Relaxed structures: Pnma NiSi(111) on F-43m GaSb(100)

3 cells of NiSi(111) on 6 of GaSb(100), with [1-10] along [001]; the film is strained by +1.2% and −2.8% in the plane and +0.8% along its normal. The learned potential PET-MAD placed the film on the substrate, for up to three pairs of terminations. DFT then relaxed up to 6 Å on each side of the interface, with the rest of the substrate held and the rest of the film rigid, and the same atoms of each slab alone.

The interface (48 Ga, 60 Ni, 48 Sb and 60 Si atoms), relaxed in r2SCAN+rVV10:
216
Lattice="4.3202 4.3202 0 -12.9606 12.9606 0 0 0 50.4" pbc="T T F"
Ga -4.312 4.32 7.685
Ga -8.632 8.64 7.685
Ga -12.952 12.96 7.685
Sb -1.82 4.32 7.801
Sb 1.836 4.323 7.805
Sb -6.141 8.64 7.801
Sb -2.484 8.643 7.805
Sb -10.461 12.96 7.801
Sb -6.805 12.963 7.805
Ga -2.161 2.16 9.41
Ga 2.159 2.159 9.408
Ga -6.481 6.48 9.41
Ga -2.162 6.48 9.408
Ga -10.801 10.801 9.41
Ga -6.482 10.8 9.408
Sb 0 2.151 10.982
Sb -4.32 6.472 10.982
Sb -0.001 6.491 10.981
Sb -8.64 10.792 10.982
Sb -4.321 10.811 10.981
Sb -8.641 15.131 10.981
Ga 0 0 12.501
Ga -4.32 4.32 12.501
Ga 0 4.32 12.501
Ga -8.64 8.64 12.501
Ga -4.32 8.64 12.501
Ga -8.64 12.961 12.501
Sb -2.16 4.32 14.028
Sb 2.16 4.32 14.028
Sb -6.48 8.64 14.028
Sb -2.16 8.64 14.028
Sb -10.8 12.961 14.028
Sb -6.48 12.961 14.028
Ga -2.16 2.16 15.555
Ga 2.16 2.16 15.555
Ga -6.48 6.48 15.555
Ga -2.16 6.48 15.555
Ga -10.801 10.801 15.555
Ga -6.48 10.8 15.555
Sb 0 2.16 17.083
Sb -4.32 6.48 17.083
Sb 0 6.48 17.083
Sb -8.64 10.8 17.083
Sb -4.32 10.8 17.083
Sb -8.64 15.121 17.083
Ga 0 0 18.61
Ga -4.32 4.32 18.61
Ga 0 4.32 18.61
Ga -8.64 8.64 18.61
Ga -4.32 8.64 18.61
Ga -8.64 12.961 18.61
Sb -2.16 4.32 20.138
Sb 2.16 4.32 20.138
Sb -6.48 8.64 20.138
Sb -2.16 8.64 20.138
Sb -10.8 12.961 20.138
Sb -6.48 12.961 20.138
Ga -2.16 2.16 21.665
Ga 2.16 2.16 21.665
Ga -6.48 6.48 21.665
Ga -2.16 6.48 21.665
Ga -10.801 10.801 21.665
Ga -6.48 10.8 21.665
Sb 0 2.16 23.193
Sb -4.32 6.48 23.193
Sb 0 6.48 23.193
Sb -8.64 10.8 23.193
Sb -4.32 10.8 23.193
Sb -8.64 15.121 23.193
Ga 0 0 24.72
Ga -4.32 4.32 24.72
Ga 0 4.32 24.72
Ga -8.64 8.64 24.72
Ga -4.32 8.64 24.72
Ga -8.64 12.961 24.72
Sb -2.148 4.31 26.24
Sb 2.14 4.321 26.208
Sb -6.428 8.622 26.19
Sb -2.196 8.643 26.275
Sb -10.785 12.866 26.315
Sb -6.524 13.065 26.273
Ga -6.412 10.817 27.634
Ga 2.066 2.147 27.674
Ga -2.252 6.447 27.807
Ga -6.448 6.519 27.791
Ga 2.096 6.462 27.756
Ga -6.525 15.115 28.103
Sb -4.331 11.465 29.117
Sb -0.048 2.059 29.237
Sb -0.058 6.737 29.294
Sb -8.408 10.197 29.35
Sb -4.393 6.124 29.486
Sb -8.977 15.323 29.534
Ga -3.246 8.506 30.128
Ga -7.33 13.287 30.188
Ga -0.383 4.379 30.399
Ni -9.777 13.306 31.034
Ni -2.713 3.195 31.116
Ni -0.937 8.396 31.138
Ni -4.221 10.347 31.26
Ni -6.752 11.255 31.288
Ni 0.513 1.048 31.429
Si 3.369 3.718 31.899
Si -2.242 6.668 31.96
Si -8.148 9.521 31.987
Ni -4.575 6.424 32.138
Si -10.678 11.605 32.182
Ni 1.109 3.528 32.278
Si 0.94 5.75 32.326
Ni -6.132 13.692 32.294
Si -0.983 2.419 32.39
Si -4.947 8.604 32.356
Si -2.376 9.687 32.396
Si -8.22 12.513 32.473
Ni -1.262 4.692 32.608
Ni -7.038 7.597 32.631
Ni -8.412 14.794 32.621
Si -3.572 4.447 32.743
Si -10.716 14.521 32.75
Si -5.043 11.731 32.776
Ni -0.622 6.992 33.516
Ni -6.428 9.894 33.493
Ni -12.192 12.741 33.527
Ni 2.651 5.051 33.8
Ni -3.124 7.925 33.772
Ni -8.919 10.832 33.796
Si 1.199 3.29 34.511
Si -4.575 6.177 34.454
Si -6.031 13.372 34.527
Ni -1.092 3.082 34.716
Ni -2.545 10.261 34.727
Ni -8.313 13.142 34.746
Si -1.392 5.298 34.865
Si 1.116 6.276 34.934
Si -7.164 8.176 34.857
Si -4.67 9.163 34.916
Si -10.468 12.039 34.906
Si -8.607 15.37 34.854
Ni -3.515 4.176 35.062
Ni -4.956 11.381 35.071
Ni -10.701 14.255 35.072
Si -0.032 1.087 35.312
Si -1.483 8.279 35.292
Si -7.248 11.148 35.307
Ni 2.834 3.635 36.04
Ni -2.937 6.513 36.024
Ni -8.697 9.4 36.038
Ni 0.359 4.59 36.296
Ni -5.405 7.475 36.28
Ni -6.848 14.67 36.298
Si -1.07 2.821 37.014
Si -2.51 10.021 37.014
Si -8.27 12.901 37.014
Ni 0.961 6.917 37.233
Ni -4.799 9.797 37.233
Ni -10.559 12.678 37.233
Si -3.629 4.806 37.385
Si -1.182 5.83 37.444
Si -6.943 8.71 37.444
Si -5.069 12.006 37.385
Si -10.829 14.886 37.385
Si -8.383 15.911 37.444
Ni -0.016 0.837 37.596
Ni -1.456 8.037 37.596
Ni -7.216 10.917 37.596
Si 2.015 4.935 37.814
Si -3.745 7.815 37.814
Si -9.505 10.695 37.814
Ni 0.593 3.169 38.532
Ni -5.167 6.049 38.532
Ni -6.607 13.25 38.532
Ni -1.887 4.122 38.786
Ni -3.327 11.323 38.786
Ni -9.088 14.203 38.786
Si 0.975 6.701 39.526
Si -4.786 9.581 39.526
Si -10.546 12.461 39.526
Ni -1.301 6.481 39.689
Ni -7.061 9.362 39.689
Ni -8.501 16.562 39.689
Si -0.158 1.497 39.897
Si -1.598 8.698 39.897
Si -7.359 11.578 39.897
Si 2.355 2.463 39.99
Si -3.405 5.343 39.99
Si -4.845 12.543 39.99
Ni 2.045 4.695 40.086
Ni -3.716 7.575 40.086
Ni -9.476 10.455 40.086
Si -0.253 4.494 40.314
Si -6.013 7.374 40.314
Si -7.453 14.574 40.314
Ni -1.72 2.71 41.043
Ni -3.16 9.911 41.043
Ni -8.921 12.791 41.043
Ni 0.118 7.966 41.347
Ni -5.643 10.847 41.347
Ni -11.403 13.727 41.347
Si -1.359 6.327 42.048
Si -7.119 9.207 42.048
Si -8.559 16.408 42.048
Ni 2.107 3.067 42.221
Ni -3.654 5.947 42.221
Ni -5.094 13.147 42.221
Si -0.011 1.998 42.507
Ni -0.144 4.313 42.527
Si 2.006 5.28 42.454
Ni -5.904 7.193 42.527
Si -3.754 8.161 42.454
Si -1.451 9.198 42.507
Si -9.514 11.041 42.454
Si -7.211 12.078 42.507
Ni -7.344 14.393 42.527
Si -2.39 4.162 42.743
Si -3.83 11.362 42.743
Si -9.591 14.242 42.743

The strained slab of Pnma NiSi(111) alone (60 Ni and 60 Si atoms), relaxed in r2SCAN+rVV10:
120
Lattice="4.3202 4.3202 0 -12.9606 12.9606 0 0 0 25.6" pbc="T T F"
Ni -2.891 3.265 7.055
Ni -4.331 10.465 7.055
Ni -10.091 13.345 7.056
Ni 0.432 1.069 7.385
Ni -1.008 8.27 7.385
Ni -6.768 11.15 7.385
Si 3.331 3.699 7.746
Si -2.429 6.579 7.746
Si -8.19 9.459 7.746
Si -1.067 2.521 8.082
Si 0.772 5.782 8.09
Si -4.988 8.662 8.09
Si -2.507 9.721 8.082
Si -10.748 11.542 8.09
Si -8.267 12.601 8.082
Ni 1.028 3.556 8.159
Ni -4.732 6.436 8.159
Ni -6.172 13.636 8.159
Ni -1.266 4.731 8.455
Ni -7.027 7.611 8.455
Ni -8.467 14.811 8.455
Si -3.581 4.537 8.68
Si -5.021 11.737 8.68
Si -10.781 14.617 8.68
Ni -0.708 6.996 9.416
Ni -6.468 9.876 9.416
Ni -12.228 12.756 9.416
Ni 2.613 5.12 9.544
Ni -3.147 8.001 9.544
Ni -8.908 10.88 9.544
Si 1.182 3.349 10.366
Si -4.579 6.229 10.366
Si -6.019 13.43 10.367
Ni -1.106 3.083 10.539
Ni -2.546 10.284 10.539
Ni -8.306 13.164 10.539
Si -1.418 5.297 10.7
Si 1.078 6.305 10.737
Si -7.178 8.177 10.7
Si -4.682 9.185 10.737
Si -10.443 12.066 10.737
Si -8.618 15.377 10.7
Ni -3.527 4.204 10.937
Ni -4.967 11.404 10.937
Ni -10.728 14.284 10.937
Si -0.076 1.114 11.135
Si -1.516 8.315 11.135
Si -7.276 11.195 11.135
Ni 2.825 3.671 11.877
Ni -2.935 6.552 11.877
Ni -8.695 9.432 11.877
Ni 0.35 4.626 12.136
Ni -5.41 7.506 12.136
Ni -6.85 14.707 12.136
Si -1.074 2.854 12.851
Si -2.514 10.055 12.851
Si -8.274 12.935 12.851
Ni 0.957 6.951 13.07
Ni -4.803 9.831 13.07
Ni -10.563 12.711 13.07
Si -3.633 4.84 13.222
Si -5.073 12.04 13.222
Si -10.833 14.92 13.222
Si -1.186 5.864 13.28
Si -6.947 8.744 13.28
Si -8.387 15.944 13.28
Ni -0.019 0.87 13.433
Ni -1.459 8.071 13.433
Ni -7.22 10.951 13.433
Si 2.012 4.968 13.65
Si -3.749 7.848 13.65
Si -9.509 10.729 13.65
Ni 0.589 3.203 14.368
Ni -5.171 6.083 14.368
Ni -6.611 13.284 14.368
Ni -1.891 4.156 14.623
Ni -3.331 11.357 14.623
Ni -9.091 14.237 14.623
Si 0.971 6.734 15.362
Si -4.789 9.615 15.362
Si -10.55 12.495 15.362
Ni -1.305 6.515 15.526
Ni -7.065 9.396 15.526
Ni -8.505 16.596 15.526
Si -0.162 1.531 15.733
Si -1.602 8.732 15.733
Si -7.362 11.612 15.733
Si 2.351 2.496 15.827
Si -3.409 5.377 15.827
Si -4.849 12.577 15.827
Ni 2.041 4.729 15.923
Ni -3.719 7.609 15.923
Ni -9.48 10.489 15.923
Si -0.257 4.528 16.151
Si -6.017 7.408 16.151
Si -7.457 14.608 16.151
Ni -1.724 2.744 16.88
Ni -3.164 9.944 16.88
Ni -8.925 12.825 16.88
Ni 0.114 8 17.184
Ni -5.646 10.88 17.184
Ni -11.407 13.761 17.184
Si -1.363 6.361 17.885
Si -7.123 9.241 17.885
Si -8.563 16.442 17.885
Ni 2.103 3.1 18.058
Ni -3.657 5.981 18.058
Ni -5.098 13.181 18.058
Si -0.015 2.032 18.344
Si 2.002 5.314 18.291
Si -3.758 8.194 18.291
Si -1.455 9.232 18.344
Si -9.518 11.074 18.291
Si -7.215 12.112 18.344
Ni -0.148 4.346 18.364
Ni -5.908 7.227 18.364
Ni -7.348 14.427 18.364
Si -2.394 4.196 18.579
Si -3.834 11.396 18.579
Si -9.595 14.276 18.579

The interface (48 Ga, 60 Ni, 48 Sb and 60 Si atoms), relaxed in r2SCAN+rVV10:
216
Lattice="4.3202 4.3202 0 -12.9606 12.9606 0 0 0 50.4" pbc="T T F"
Sb 2.071 4.321 6.976
Sb -2.249 8.641 6.976
Sb -6.569 12.961 6.976
Ga 2.164 2.728 8.961
Ga 2.168 5.904 8.964
Ga -2.156 7.048 8.961
Ga -2.153 10.225 8.964
Ga -6.476 11.368 8.961
Ga -6.473 14.545 8.964
Sb 0.003 2.159 10.385
Sb -4.317 6.479 10.385
Sb 0.005 6.491 10.381
Sb -8.637 10.799 10.385
Sb -4.316 10.811 10.381
Sb -8.636 15.131 10.381
Ga -4.298 4.324 11.936
Ga -0.023 4.326 11.925
Ga -8.618 8.645 11.936
Ga -4.343 8.646 11.925
Ga -12.939 12.965 11.936
Ga -8.663 12.966 11.925
Sb -2.16 4.32 13.465
Sb 2.16 4.32 13.465
Sb -6.48 8.64 13.465
Sb -2.16 8.64 13.465
Sb -10.8 12.961 13.465
Sb -6.48 12.961 13.465
Ga -2.16 2.16 14.992
Ga 2.16 2.16 14.992
Ga -6.48 6.48 14.992
Ga -2.16 6.48 14.992
Ga -10.801 10.801 14.992
Ga -6.48 10.8 14.992
Sb 0 2.16 16.52
Sb -4.32 6.48 16.52
Sb 0 6.48 16.52
Sb -8.64 10.8 16.52
Sb -4.32 10.8 16.52
Sb -8.64 15.121 16.52
Ga 0 0 18.047
Ga -4.32 4.32 18.047
Ga 0 4.32 18.047
Ga -8.64 8.64 18.047
Ga -4.32 8.64 18.047
Ga -8.64 12.961 18.047
Sb -2.16 4.32 19.575
Sb 2.16 4.32 19.575
Sb -6.48 8.64 19.575
Sb -2.16 8.64 19.575
Sb -10.8 12.961 19.575
Sb -6.48 12.961 19.575
Ga -2.16 2.16 21.102
Ga 2.16 2.16 21.102
Ga -6.48 6.48 21.102
Ga -2.16 6.48 21.102
Ga -10.801 10.801 21.102
Ga -6.48 10.8 21.102
Sb 0 2.16 22.63
Sb -4.32 6.48 22.63
Sb 0 6.48 22.63
Sb -8.64 10.8 22.63
Sb -4.32 10.8 22.63
Sb -8.64 15.121 22.63
Ga 0 0 24.157
Ga -4.32 4.32 24.157
Ga 0 4.32 24.157
Ga -8.64 8.64 24.157
Ga -4.32 8.64 24.157
Ga -8.64 12.961 24.157
Sb -2.16 4.32 25.684
Sb 2.16 4.32 25.684
Sb -6.48 8.64 25.684
Sb -2.16 8.64 25.684
Sb -10.8 12.961 25.684
Sb -6.48 12.961 25.684
Ga -6.324 6.508 27.056
Ga -2.224 6.459 27.202
Ga -10.77 10.837 27.246
Ga -6.423 10.786 27.185
Ga 2.073 2.102 27.297
Ga -2.175 2.187 27.332
Sb -4.145 10.972 28.519
Sb -4.386 6.265 28.717
Sb -8.642 14.913 28.739
Sb -8.515 10.797 28.817
Sb -0.131 6.407 28.936
Sb -0.101 2.03 29.102
Ga -3.628 8.591 29.583
Ga 3.414 3.999 30.135
Sb -2.295 4.509 30.329
Ga -7.594 12.9 30.331
Ga -4.46 12.911 30.389
Ga 0.935 4.384 30.617
Sb -6.001 9.444 30.837
Ga -1.477 7.772 30.911
Sb -10.681 12.579 30.855
Ni -0.743 2.916 31.625
Ni -6.529 14.418 31.807
Ni -3.672 8.686 31.938
Ni -5.816 11.893 32.017
Ni 0.212 0.442 32.122
Ni -2.762 6.138 32.194
Si 2.794 3.344 32.601
Si -4.533 4.793 32.624
Ni -7.597 8.285 32.806
Si -7.476 10.572 32.835
Si 1.842 6.543 32.904
Si -1.383 4.637 33.026
Ni -0.383 6.804 33.03
Si -8.275 13.749 33.025
Ni -10.467 14.024 32.987
Si -5.393 7.938 33.131
Si -4.33 10.515 33.12
Ni 0.829 4.451 33.161
Si -11.614 11.807 33.206
Ni -2.124 10.202 33.341
Ni -9.367 11.64 33.307
Si 0.524 2.2 33.46
Si -5.268 13.612 33.483
Si -2.351 7.904 33.591
Ni 3.064 5.034 34.195
Ni -4.15 6.451 34.265
Ni -7.048 12.239 34.277
Ni -3.143 4.018 34.408
Ni -6.063 9.76 34.526
Ni -9.003 15.496 34.525
Si -0.61 6.894 35.24
Si -7.828 8.312 35.16
Si -10.749 14.064 35.242
Ni -0.839 4.586 35.398
Si 1.376 4.292 35.523
Ni -3.752 10.349 35.463
Ni -10.958 11.776 35.453
Si -1.977 2.461 35.596
Si -1.538 10.039 35.584
Si -8.75 11.487 35.594
Si -4.847 8.212 35.669
Si -7.743 13.977 35.672
Ni 0.237 2.194 35.775
Ni -5.515 13.684 35.794
Ni -2.641 7.922 35.85
Si -2.832 5.62 36.01
Si -5.725 11.409 36.038
Si -8.631 17.18 36.022
Ni -7.502 9.953 36.745
Ni 2.577 2.764 36.75
Ni -0.278 8.525 36.752
Ni 0.671 6.04 36.999
Ni -6.552 7.487 37.008
Ni -9.433 13.245 37.026
Si -1.112 4.616 37.733
Si -3.992 10.376 37.733
Si -11.193 11.816 37.733
Ni -1.336 2.326 37.952
Ni -4.216 8.087 37.952
Ni -7.096 13.847 37.952
Si 0.873 2.057 38.104
Si -2.007 7.817 38.104
Si -9.208 9.257 38.104
Si 1.897 4.503 38.163
Si -5.303 5.943 38.163
Si -8.183 11.704 38.163
Ni 4.104 4.23 38.316
Ni -3.096 5.67 38.316
Ni -5.976 11.43 38.316
Si -3.319 3.381 38.533
Si -6.199 9.141 38.533
Si -9.079 14.901 38.533
Ni -0.764 6.279 39.251
Ni -3.644 12.039 39.251
Ni -10.844 13.479 39.251
Ni 0.19 3.799 39.505
Ni -2.691 9.559 39.505
Ni -9.891 10.999 39.505
Si -1.553 2.34 40.245
Si -4.433 8.1 40.245
Si -7.313 13.861 40.245
Ni 2.549 4.385 40.408
Ni -4.652 5.825 40.408
Ni -7.532 11.585 40.408
Si -2.436 5.527 40.616
Si -5.316 11.288 40.616
Si -12.516 12.728 40.616
Si 1.41 2.28 40.709
Si -1.47 8.041 40.709
Si -8.671 9.481 40.709
Ni 0.762 7.73 40.805
Ni -6.439 9.17 40.805
Ni -9.319 14.931 40.805
Si 0.561 5.433 41.033
Si -6.64 6.873 41.033
Si -9.52 12.633 41.033
Ni -1.223 3.965 41.762
Ni -4.103 9.726 41.762
Ni -6.983 15.486 41.762
Ni -0.287 1.483 42.066
Ni -3.167 7.243 42.066
Ni -6.047 13.004 42.066
Si 2.394 4.327 42.767
Si -4.806 5.767 42.767
Si -7.686 11.527 42.767
Ni 2.014 2.032 42.94
Ni -0.866 7.792 42.94
Ni -8.067 9.232 42.94
Si -2.973 3.372 43.173
Ni 0.38 5.542 43.246
Si -1.935 5.675 43.226
Ni -6.821 6.982 43.246
Si -5.853 9.132 43.173
Si -4.815 11.435 43.226
Ni -9.701 12.742 43.246
Si -12.016 12.875 43.226
Si -8.733 14.892 43.173
Si 0.229 3.295 43.462
Si -2.651 9.056 43.462
Si -9.851 10.496 43.462

The interface (48 Ga, 60 Ni, 48 Sb and 60 Si atoms), relaxed in r2SCAN+rVV10:
216
Lattice="4.3202 4.3202 0 -12.9606 12.9606 0 0 0 50.4" pbc="T T F"
Ga -4.312 4.32 7.55
Ga -8.632 8.64 7.55
Ga -12.952 12.96 7.55
Sb -1.82 4.32 7.666
Sb 1.836 4.323 7.67
Sb -6.141 8.64 7.666
Sb -2.484 8.643 7.67
Sb -10.461 12.96 7.666
Sb -6.805 12.963 7.67
Ga -2.161 2.16 9.275
Ga 2.159 2.159 9.273
Ga -6.481 6.48 9.275
Ga -2.162 6.48 9.273
Ga -10.801 10.801 9.275
Ga -6.482 10.8 9.273
Sb 0 2.151 10.847
Sb -4.32 6.472 10.847
Sb -0.001 6.491 10.846
Sb -8.64 10.792 10.847
Sb -4.321 10.811 10.846
Sb -8.641 15.131 10.846
Ga 0 0 12.366
Ga -4.32 4.32 12.366
Ga 0 4.32 12.366
Ga -8.64 8.64 12.366
Ga -4.32 8.64 12.366
Ga -8.64 12.961 12.366
Sb -2.16 4.32 13.893
Sb 2.16 4.32 13.893
Sb -6.48 8.64 13.893
Sb -2.16 8.64 13.893
Sb -10.8 12.961 13.893
Sb -6.48 12.961 13.893
Ga -2.16 2.16 15.42
Ga 2.16 2.16 15.42
Ga -6.48 6.48 15.42
Ga -2.16 6.48 15.42
Ga -10.801 10.801 15.42
Ga -6.48 10.8 15.42
Sb 0 2.16 16.948
Sb -4.32 6.48 16.948
Sb 0 6.48 16.948
Sb -8.64 10.8 16.948
Sb -4.32 10.8 16.948
Sb -8.64 15.121 16.948
Ga 0 0 18.475
Ga -4.32 4.32 18.475
Ga 0 4.32 18.475
Ga -8.64 8.64 18.475
Ga -4.32 8.64 18.475
Ga -8.64 12.961 18.475
Sb -2.16 4.32 20.003
Sb 2.16 4.32 20.003
Sb -6.48 8.64 20.003
Sb -2.16 8.64 20.003
Sb -10.8 12.961 20.003
Sb -6.48 12.961 20.003
Ga -2.16 2.16 21.53
Ga 2.16 2.16 21.53
Ga -6.48 6.48 21.53
Ga -2.16 6.48 21.53
Ga -10.801 10.801 21.53
Ga -6.48 10.8 21.53
Sb 0 2.16 23.058
Sb -4.32 6.48 23.058
Sb 0 6.48 23.058
Sb -8.64 10.8 23.058
Sb -4.32 10.8 23.058
Sb -8.64 15.121 23.058
Ga 0 0 24.585
Ga -4.32 4.32 24.585
Ga 0 4.32 24.585
Ga -8.64 8.64 24.585
Ga -4.32 8.64 24.585
Ga -8.64 12.961 24.585
Sb -2.13 4.28 26.128
Sb 2.13 4.287 26.129
Sb -6.441 8.643 26.099
Sb -2.167 8.698 26.112
Sb -10.802 12.852 26.106
Sb -6.519 12.944 26.094
Ga -2.062 6.506 27.556
Ga -6.473 10.797 27.606
Ga -10.855 15.015 27.587
Ga 2.189 6.437 27.71
Ga -6.379 6.534 27.69
Ga -6.556 15.028 27.719
Sb -4.342 11.274 29.112
Sb -4.155 6.587 29.179
Sb 0.017 6.669 29.198
Sb -8.6 10.423 29.175
Sb -8.79 15.056 29.199
Sb 0.019 1.779 29.294
Ga 0.116 4.28 30.243
Ga -9.45 12.698 30.166
Ga -3.872 8.983 30.253
Ni -4.478 13.005 31.011
Ni 2.861 3.015 31.162
Ni -3.223 5.725 31.34
Si -0.147 8.19 31.526
Si -5.752 11.226 31.715
Si -11.372 14.158 31.659
Ni -8.056 11.084 31.841
Ni -0.706 1.013 31.924
Ni -2.423 8.137 32.044
Si -1.138 3.212 32.103
Si -2.5 10.369 32.094
Si -4.664 7.147 32.163
Si -8.144 13.406 32.159
Si -5.912 14.37 32.152
Si 1.509 4.298 32.271
Ni 1.052 6.459 32.422
Si -7.019 9.044 32.384
Ni -10.35 12.253 32.358
Si -1.294 6.183 32.539
Ni -4.778 9.312 32.496
Si -8.296 16.239 32.45
Ni -4.037 11.631 33.234
Ni -2.629 4.4 33.297
Ni -9.746 14.55 33.313
Ni 0.7 2.517 33.503
Ni -5.061 5.319 33.511
Ni -6.465 12.59 33.549
Si -0.741 0.743 34.196
Si -7.936 10.846 34.167
Si -2.2 7.935 34.282
Ni 1.263 4.821 34.516
Ni -4.489 7.731 34.507
Ni -10.207 10.638 34.487
Si 0.979 7.041 34.639
Si -10.514 12.851 34.617
Si -0.867 3.717 34.659
Si -6.584 6.59 34.663
Ni -6.859 8.84 34.734
Si -4.741 9.976 34.679
Si -8.006 13.828 34.707
Ni -8.308 16.06 34.831
Ni -1.134 5.939 34.862
Si -3.434 5.73 35.048
Si 2.353 2.858 35.058
Si -4.816 12.953 35.052
Ni 0.898 1.095 35.776
Ni -0.542 8.285 35.792
Ni -6.312 11.168 35.782
Ni -1.563 2.03 36.037
Ni -8.76 12.13 36.036
Ni -3.006 9.249 36.062
Si 1.332 4.593 36.77
Si -4.428 7.473 36.77
Si -10.188 10.353 36.77
Ni -0.957 4.369 36.989
Ni -6.717 7.249 36.989
Ni -8.157 14.45 36.989
Si -1.227 6.578 37.141
Si -6.987 9.458 37.141
Si -8.427 16.659 37.141
Si -3.101 3.282 37.2
Si -4.541 10.482 37.2
Si -10.301 13.363 37.2
Ni 2.386 2.609 37.352
Ni -3.374 5.489 37.352
Ni -4.814 12.689 37.352
Si 0.097 2.386 37.569
Si -1.343 9.587 37.569
Si -7.103 12.467 37.569
Ni 2.993 4.953 38.267
Ni -2.768 7.833 38.267
Ni -8.528 10.713 38.267
Ni 0.52 5.898 38.541
Ni -5.24 8.778 38.541
Ni -11 11.658 38.541
Si -0.916 4.14 39.275
Si -6.676 7.02 39.275
Si -8.117 14.22 39.275
Ni -3.211 3.922 39.473
Ni -4.651 11.122 39.473
Ni -10.411 14.002 39.473
Si 2.264 3.264 39.643
Si -3.496 6.144 39.643
Si -4.936 13.345 39.643
Si -1.005 7.151 39.688
Si -6.765 10.031 39.688
Si -12.525 12.911 39.688
Ni 0.138 2.163 39.87
Ni -1.302 9.363 39.87
Ni -7.063 12.243 39.87
Si 2.162 6.249 40.054
Si -3.599 9.129 40.054
Si -9.359 12.009 40.054
Ni 0.739 4.488 40.801
Ni -5.022 7.368 40.801
Ni -6.462 14.568 40.801
Ni -1.723 5.476 40.998
Ni -7.483 8.357 40.998
Ni -8.923 15.557 40.998
Si -3.137 3.744 41.834
Si -4.577 10.944 41.834
Si -10.338 13.824 41.834
Ni 0.345 0.51 41.948
Ni -1.095 7.71 41.948
Ni -6.855 10.59 41.948
Si 2.537 3.817 42.225
Si -3.223 6.698 42.225
Si -8.983 9.578 42.225
Si 0.387 2.672 42.342
Si -5.373 5.552 42.342
Ni 2.415 6.086 42.255
Ni -3.345 8.966 42.255
Ni -9.106 11.846 42.255
Si -6.813 12.752 42.342
Si 0.121 5.905 42.577
Si -5.639 8.785 42.577
Si -11.4 11.665 42.577
Ni -1.16 4.105 42.881
Ni -6.92 6.985 42.881
Ni -8.36 14.185 42.881

The strained slab of Pnma NiSi(111) alone (60 Ni and 60 Si atoms), relaxed in r2SCAN+rVV10:
120
Lattice="4.3202 4.3202 0 -12.9606 12.9606 0 0 0 25.6" pbc="T T F"
Ni 2.556 2.892 7.041
Ni -3.204 5.772 7.041
Ni -4.644 12.972 7.04
Si -0.173 8.297 7.335
Si -5.934 11.177 7.335
Si -11.694 14.057 7.335
Si 1.054 4.352 7.65
Si -1.134 3.198 7.721
Ni 3.295 5.255 7.734
Si -4.706 7.232 7.65
Ni -2.465 8.136 7.734
Si -2.574 10.398 7.721
Ni -8.225 11.015 7.734
Si -8.334 13.278 7.721
Si -6.146 14.432 7.65
Ni 1.057 6.516 8.014
Ni -4.703 9.396 8.014
Ni -10.464 12.276 8.014
Si -1.226 6.168 8.094
Si -6.986 9.048 8.094
Si -8.426 16.248 8.094
Ni -2.628 4.425 8.95
Ni -4.068 11.626 8.95
Ni -9.828 14.506 8.95
Ni 0.669 2.526 9.143
Ni -5.092 5.406 9.143
Ni -6.532 12.606 9.144
Si -0.748 0.751 9.916
Si -2.188 7.951 9.916
Si -7.948 10.831 9.916
Ni 1.281 4.842 10.1
Ni -4.479 7.722 10.1
Ni -10.239 10.602 10.1
Si -0.857 3.738 10.316
Si -6.617 6.619 10.316
Si 0.975 7.058 10.261
Si -4.785 9.938 10.261
Si -10.546 12.818 10.261
Si -8.057 13.819 10.316
Ni -1.132 5.959 10.467
Ni -6.892 8.839 10.467
Ni -8.332 16.04 10.467
Si 2.326 2.864 10.691
Si -3.434 5.745 10.691
Si -4.874 12.945 10.691
Ni 0.889 1.095 11.437
Ni -0.551 8.295 11.437
Ni -6.311 11.175 11.437
Ni -1.58 2.049 11.694
Ni -3.02 9.249 11.694
Ni -8.781 12.129 11.694
Si 1.317 4.595 12.409
Si -4.444 7.475 12.409
Si -10.204 10.355 12.409
Ni -0.973 4.371 12.628
Ni -6.733 7.251 12.628
Ni -8.173 14.451 12.628
Si -3.116 3.284 12.839
Si -1.242 6.58 12.78
Si -7.003 9.46 12.78
Si -4.556 10.484 12.839
Si -10.317 13.364 12.839
Si -8.443 16.66 12.78
Ni 2.371 2.61 12.991
Ni -3.39 5.491 12.991
Ni -4.83 12.691 12.991
Si 0.082 2.388 13.209
Si -1.358 9.589 13.209
Si -7.119 12.469 13.209
Ni 2.977 4.954 13.906
Ni -2.783 7.835 13.906
Ni -8.544 10.715 13.906
Ni 0.504 5.9 14.18
Ni -5.256 8.78 14.18
Ni -11.016 11.66 14.18
Si -0.932 4.141 14.914
Si -6.692 7.021 14.914
Si -8.132 14.222 14.914
Ni -3.227 3.924 15.112
Ni -4.667 11.124 15.112
Ni -10.427 14.004 15.112
Si 2.248 3.266 15.282
Si -3.512 6.146 15.282
Si -1.021 7.153 15.327
Si -6.781 10.033 15.327
Si -12.541 12.913 15.327
Si -4.952 13.346 15.282
Ni 0.122 2.164 15.51
Ni -1.318 9.365 15.51
Ni -7.079 12.245 15.51
Si 2.146 6.25 15.694
Si -3.614 9.131 15.694
Si -9.375 12.011 15.694
Ni 0.723 4.489 16.44
Ni -5.038 7.37 16.44
Ni -6.478 14.57 16.44
Ni -1.739 5.478 16.637
Ni -7.499 8.358 16.637
Ni -8.939 15.559 16.637
Si -3.153 3.745 17.474
Si -4.593 10.945 17.474
Si -10.353 13.826 17.474
Ni 0.33 0.511 17.588
Ni -1.11 7.712 17.588
Ni -6.871 10.592 17.588
Si 2.521 3.819 17.864
Ni 2.399 6.088 17.894
Si -3.239 6.699 17.864
Ni -3.361 8.968 17.894
Si -8.999 9.579 17.864
Ni -9.121 11.848 17.894
Si 0.372 2.674 17.981
Si -5.389 5.554 17.981
Si -6.829 12.754 17.981
Si 0.105 5.907 18.216
Si -5.655 8.787 18.216
Si -11.416 11.667 18.216
Ni -1.176 4.107 18.521
Ni -6.936 6.987 18.521
Ni -8.376 14.187 18.521
